Relaxed structures from a DFT study of interstitial N next to interstitial N in SiC (P63mc); 4H polytype, on the C site with 4 Si at 1.89 Å

They can include metastable forms, forms that only their symmetry keeps from distorting, and reference structures, such as a clean host or a free molecule. Many lattices were held, and may come from another functional. Learned potentials proposed many of the starting structures, and made any amorphous part.

A supercell with the defect (80 C, 2 N and 80 Si atoms), relaxed in r2SCAN:
162
Lattice="-6.1558 10.6622 0 7.6948 -2.6655 -10.0772 -12.3116 -5.3311 0" pbc="T T T"
Si -1.544 -2.662 -10.073
Si 1.516 -2.675 -10.068
Si -6.159 -0.004 -10.075
Si 6.15 -0.028 -10.067
Si -3.103 5.311 -10.074
Si 4.535 -2.724 -9.956
Si -9.212 -0.053 -10.034
Si -0.018 5.267 -10.033
C -6.154 -5.334 -8.182
C -3.081 -5.329 -8.201
C -7.684 -2.673 -8.196
C -4.617 -2.665 -8.189
C -1.544 -2.659 -8.182
C 1.522 -2.666 -8.181
C -9.209 -0.01 -8.163
C -6.152 -0.002 -8.185
C -3.079 0 -8.188
C -0.001 0.014 -8.193
C 3.084 0.002 -8.197
C -10.762 2.65 -8.2
C -7.698 2.67 -8.196
C -4.623 2.663 -8.188
C -1.559 2.682 -8.211
C 1.561 2.683 -8.222
C -6.163 5.333 -8.186
C -3.105 5.336 -8.192
C -0.011 5.327 -8.171
C 4.574 -2.691 -8.11
Si -4.614 -6.23 -7.57
Si -6.152 -3.559 -7.556
Si -3.082 -3.554 -7.558
Si -0.012 -3.552 -7.55
Si -4.614 -0.889 -7.55
Si -1.543 -0.883 -7.554
Si 1.543 -0.884 -7.572
Si -9.229 1.777 -7.555
Si -6.161 1.776 -7.559
Si -3.083 1.774 -7.563
Si 0.009 1.825 -7.628
Si 3.084 1.782 -7.57
Si -7.701 4.445 -7.562
Si -4.629 4.438 -7.555
Si -1.557 4.471 -7.581
Si 1.546 4.455 -7.562
Si 0 7.109 -7.55
Si -7.682 -0.897 -7.546
Si 4.613 -0.889 -7.547
Si -3.115 7.101 -7.518
C 0.019 1.893 -5.782
C -7.699 -6.204 -5.66
C -9.23 -3.534 -5.674
C -6.155 -3.548 -5.663
C -3.076 -3.547 -5.661
C -7.685 -0.883 -5.656
C 1.543 -0.866 -5.678
C -10.761 -0.839 -5.677
C -12.31 1.81 -5.663
C -9.224 1.797 -5.662
C -6.151 1.781 -5.662
C -3.062 1.784 -5.664
C -4.616 4.442 -5.659
C -10.771 4.452 -5.673
C -7.693 4.45 -5.665
C -1.547 4.529 -5.72
C -6.161 7.111 -5.655
C -4.604 -0.881 -5.65
C -1.523 -0.871 -5.64
C -3.107 7.128 -5.636
Si 0.022 0.123 -5.214
Si -1.527 2.767 -5.172
Si -10.749 -2.6 -5.068
Si -9.23 -5.309 -5.044
Si -6.154 -5.327 -5.043
Si -7.688 -2.657 -5.037
Si -4.617 -2.666 -5.039
Si -1.533 -2.67 -5.018
Si -12.303 0.044 -5.047
Si -9.218 0.028 -5.039
Si -6.149 0.004 -5.032
Si -3.059 0.009 -5.009
Si -10.767 2.683 -5.039
Si -7.686 2.676 -5.037
Si -4.606 2.661 -5.037
Si -9.235 5.332 -5.042
Si -6.153 5.329 -5.036
Si -3.084 5.35 -5.044
Si -4.641 8.019 -5.028
Si -1.549 8.014 -5.036
C 0.13 0.581 -3.444
C -1.407 2.897 -3.345
C -9.211 -5.313 -3.157
C -4.644 -2.709 -3.151
C -10.686 -2.511 -3.182
C -12.272 0.097 -3.16
C -9.207 0.058 -3.153
C -10.766 2.69 -3.152
C -12.315 5.323 -3.156
C -9.251 5.294 -3.155
C -3.049 5.318 -3.16
C -7.685 -2.657 -3.15
C -3.174 -0.096 -3.111
C -6.171 -0.003 -3.144
C -4.585 2.633 -3.145
C -13.869 2.685 -3.148
C -7.676 2.676 -3.149
C -6.14 5.306 -3.146
C -7.74 7.871 -3.133
C -4.62 7.974 -3.138
N -0.836 1.633 -2.901
Si -10.642 -4.266 -2.562
N -0.341 -0.454 -2.571
Si -3.027 3.539 -2.552
Si -7.678 -4.437 -2.52
Si -3.122 -1.88 -2.499
Si -6.158 -1.783 -2.518
Si -12.246 -1.667 -2.55
Si -9.184 -1.701 -2.525
Si -13.835 0.909 -2.524
Si -10.75 0.933 -2.522
Si -7.685 0.909 -2.517
Si -4.647 0.859 -2.493
Si -9.232 3.543 -2.521
Si -6.128 3.536 -2.519
Si -15.407 3.571 -2.506
Si -12.317 3.556 -2.521
Si -7.719 6.135 -2.518
Si -10.785 6.188 -2.522
Si -4.587 6.184 -2.522
Si -6.194 8.595 -2.381
Si -1.724 0.45 -2.16
C -10.792 -4.438 -0.67
C -12.327 -1.783 -0.649
C -9.232 -1.768 -0.627
C -6.165 -1.782 -0.625
C -13.848 0.887 -0.629
C -10.775 0.887 -0.624
C -7.701 0.888 -0.622
C -4.637 0.865 -0.597
C -15.401 3.548 -0.615
C -12.317 3.549 -0.624
C -9.24 3.539 -0.626
C -6.147 3.537 -0.627
C -3.06 3.522 -0.649
C -13.858 6.218 -0.625
C -10.788 6.205 -0.631
C -7.706 6.173 -0.624
C -4.592 6.186 -0.632
C -9.242 8.847 -0.597
C -6.157 8.738 -0.516
C -1.643 0.809 -0.407
Si -10.785 -2.665 -0.018
Si -7.704 -2.666 0.001
Si -12.316 -0.006 -0.004
Si -10.778 2.658 0.001
Si -7.696 2.661 -0.004
Si -4.61 2.651 -0.006
Si -15.407 5.332 -0.011
Si -12.324 5.323 0.001
Si -9.254 5.313 -0.011
Si -6.142 5.316 -0.018
Si -3.059 5.304 -0.012
Si -6.159 10.592 -0.035
